Relaxed structures: Im-3m Ta(110) on Fm-3m CaF2(111)

8 cells of Ta(110) on 5 of CaF2(111), with [001] along [1-21]; the film is strained by +3.0% and +0.9% in the plane and −1.9% along its normal. The learned potential PET-MAD placed the film on the substrate, for up to three pairs of terminations. DFT then relaxed up to 6 Å on each side of the interface, with the rest of the substrate held and the rest of the film rigid, and the same atoms of each slab alone.

The strained slab of Im-3m Ta(110) alone (Ta40), relaxed in r2SCAN+rVV10:
40
Lattice="0 6.6465 0 -9.5934 -3.3233 0 0 0 22.4" pbc="T T F"
Ta -6.543 -1.548 6.755
Ta -8.943 0.113 6.755
Ta -4.145 0.113 6.754
Ta -6.543 1.774 6.755
Ta -1.747 1.774 6.755
Ta -8.941 3.436 6.755
Ta -4.146 3.437 6.755
Ta -1.747 5.099 6.755
Ta -8.943 -1.548 8.921
Ta -6.545 0.114 8.921
Ta -1.748 0.114 8.921
Ta -8.943 1.775 8.921
Ta -4.146 1.775 8.921
Ta -6.545 3.437 8.921
Ta -1.748 3.437 8.92
Ta -4.146 5.099 8.921
Ta -6.546 -1.548 11.201
Ta -8.945 0.114 11.201
Ta -4.148 0.114 11.201
Ta -6.546 1.776 11.201
Ta -1.75 1.776 11.201
Ta -8.945 3.437 11.201
Ta -4.148 3.437 11.201
Ta -1.75 5.099 11.201
Ta -8.943 -1.549 13.527
Ta -6.545 0.113 13.527
Ta -1.748 0.113 13.527
Ta -8.943 1.775 13.527
Ta -4.146 1.775 13.527
Ta -6.545 3.436 13.527
Ta -1.748 3.436 13.527
Ta -4.146 5.098 13.527
Ta -6.538 -1.551 15.686
Ta -8.936 0.111 15.686
Ta -4.139 0.111 15.686
Ta -6.538 1.773 15.686
Ta -1.741 1.773 15.686
Ta -8.936 3.434 15.686
Ta -4.139 3.434 15.686
Ta -1.741 5.096 15.686
